Relaxed structures: P4/mmm MnGa(101) on Cmcm CrB(010)

1 cell of MnGa(101) on 3 of CrB(010), with [010] along [001]; the film is strained by +4.8% and −4.7% in the plane and +0.0% along its normal. The learned potential PET-MAD placed the film on the substrate, for up to three pairs of terminations. DFT then relaxed up to 6 Å on each side of the interface, with the rest of the substrate held and the rest of the film rigid, and the same atoms of each slab alone.

The interface (18 B, 18 Cr, 12 Ga and 12 Mn atoms), relaxed in r2SCAN+rVV10:
60
Lattice="2.8986 0 0 0 8.714 0 0 0 38.4" pbc="T T F"
Cr 2.173 2.903 7.695
Cr 2.173 5.808 7.695
Cr 2.173 8.712 7.695
B 0.725 1.45 8.125
B 0.725 4.355 8.125
B 0.725 7.259 8.125
B 2.174 1.452 9.21
B 2.174 4.357 9.21
B 2.174 7.261 9.21
Cr 0.726 0.002 9.856
Cr 0.726 2.907 9.856
Cr 0.726 5.811 9.856
Cr 2.175 1.453 11.46
Cr 2.175 4.357 11.46
Cr 2.175 7.262 11.46
B 0.725 0 12.083
B 0.725 2.905 12.083
B 0.725 5.809 12.083
B 2.174 0 13.099
B 2.174 2.905 13.099
B 2.174 5.809 13.099
Cr 0.728 1.451 13.714
Cr 0.728 4.359 13.731
Cr 0.727 7.253 13.727
Cr 2.185 2.918 15.332
Cr 2.185 8.678 15.324
Cr 2.183 5.792 15.372
B 0.738 1.437 15.933
B 0.737 4.358 16.031
B 0.737 7.234 16.015
B 2.191 1.431 16.941
B 2.188 7.248 17.047
B 2.189 4.336 17.062
Cr 0.743 0.01 17.548
Cr 0.743 2.847 17.542
Cr 0.737 5.801 17.656
Mn 2.228 3.773 19.434
Mn 2.227 7.785 19.474
Ga 0.805 1.37 19.694
Ga 0.792 5.721 20.118
Ga 0.816 3.084 21.844
Mn 2.262 0.905 21.905
Ga 0.817 7.461 21.976
Mn 2.258 5.222 22.143
Ga 0.828 0.43 24.136
Mn 2.277 2.603 24.126
Ga 0.825 4.76 24.234
Mn 2.277 6.965 24.2
Ga 0.829 2.097 26.371
Mn 2.279 4.276 26.371
Ga 0.829 6.454 26.371
Mn 2.279 8.633 26.371
Mn 2.279 1.513 28.573
Ga 0.829 3.691 28.573
Mn 2.279 5.87 28.573
Ga 0.829 8.048 28.573
Ga 0.829 0.928 30.774
Mn 2.279 3.107 30.774
Ga 0.829 5.285 30.774
Mn 2.279 7.464 30.774

The strained slab of P4/mmm MnGa(101) alone (12 Ga and 12 Mn atoms), relaxed in r2SCAN+rVV10:
24
Lattice="2.8986 0 0 0 8.714 0 0 0 25.6" pbc="T T F"
Ga 0.858 1.345 7.156
Ga 0.858 5.702 7.156
Mn 2.308 3.526 7.266
Mn 2.308 7.883 7.266
Mn 2.308 0.809 9.54
Ga 0.859 2.97 9.486
Mn 2.308 5.166 9.54
Ga 0.859 7.327 9.486
Ga 0.858 0.272 11.707
Mn 2.308 2.451 11.708
Ga 0.858 4.629 11.707
Mn 2.308 6.808 11.708
Ga 0.858 1.875 13.901
Mn 2.307 4.054 13.901
Ga 0.858 6.232 13.901
Mn 2.307 8.411 13.901
Mn 2.307 1.291 16.102
Ga 0.858 3.47 16.102
Mn 2.307 5.648 16.102
Ga 0.858 7.826 16.102
Ga 0.858 0.707 18.304
Mn 2.307 2.885 18.304
Ga 0.858 5.064 18.304
Mn 2.307 7.242 18.304

The interface (18 B, 18 Cr, 12 Ga and 12 Mn atoms), relaxed in r2SCAN+rVV10:
60
Lattice="2.8986 0 0 0 8.714 0 0 0 38.4" pbc="T T F"
B 2.176 0 7.625
B 2.176 2.905 7.625
B 2.176 5.809 7.625
Cr 0.727 1.452 7.977
Cr 0.727 4.357 7.977
Cr 0.727 7.262 7.977
Cr 2.174 2.903 9.702
Cr 2.174 5.808 9.702
Cr 2.174 8.712 9.702
B 0.724 1.451 10.253
B 0.724 4.356 10.253
B 0.724 7.26 10.253
B 2.173 1.452 11.311
B 2.173 4.357 11.311
B 2.173 7.261 11.311
Cr 0.725 0 11.929
Cr 0.725 2.905 11.929
Cr 0.725 5.809 11.929
Cr 2.173 4.354 13.532
Cr 2.173 1.434 13.565
Cr 2.173 7.273 13.568
B 0.723 2.88 14.169
B 0.723 5.826 14.172
B 0.723 8.709 14.217
B 2.172 2.89 15.193
B 2.172 5.813 15.194
B 2.172 8.709 15.239
Cr 0.723 4.35 15.72
Cr 0.723 1.439 15.85
Cr 0.723 7.261 15.86
Cr 2.171 5.774 17.45
Cr 2.171 2.912 17.458
Cr 2.171 8.71 17.555
B 0.722 4.346 17.727
B 0.721 1.457 18.044
B 0.721 7.229 18.074
Ga 2.167 2.046 19.805
Mn 0.715 4.324 19.756
Ga 2.167 6.516 19.836
Mn 0.719 8.651 19.792
Mn 0.715 1.591 21.982
Ga 2.164 3.775 21.972
Mn 0.715 5.945 22.014
Ga 2.165 8.134 21.974
Ga 2.163 1.059 24.173
Mn 0.714 3.235 24.173
Ga 2.163 5.416 24.181
Mn 0.714 7.599 24.166
Mn 0.714 0.552 26.363
Ga 2.163 2.73 26.363
Mn 0.714 4.909 26.363
Ga 2.163 7.087 26.363
Mn 0.714 2.146 28.564
Ga 2.163 4.324 28.564
Mn 0.714 6.503 28.564
Ga 2.163 8.681 28.564
Ga 2.163 1.561 30.766
Mn 0.714 3.74 30.766
Ga 2.163 5.918 30.766
Mn 0.714 8.097 30.766
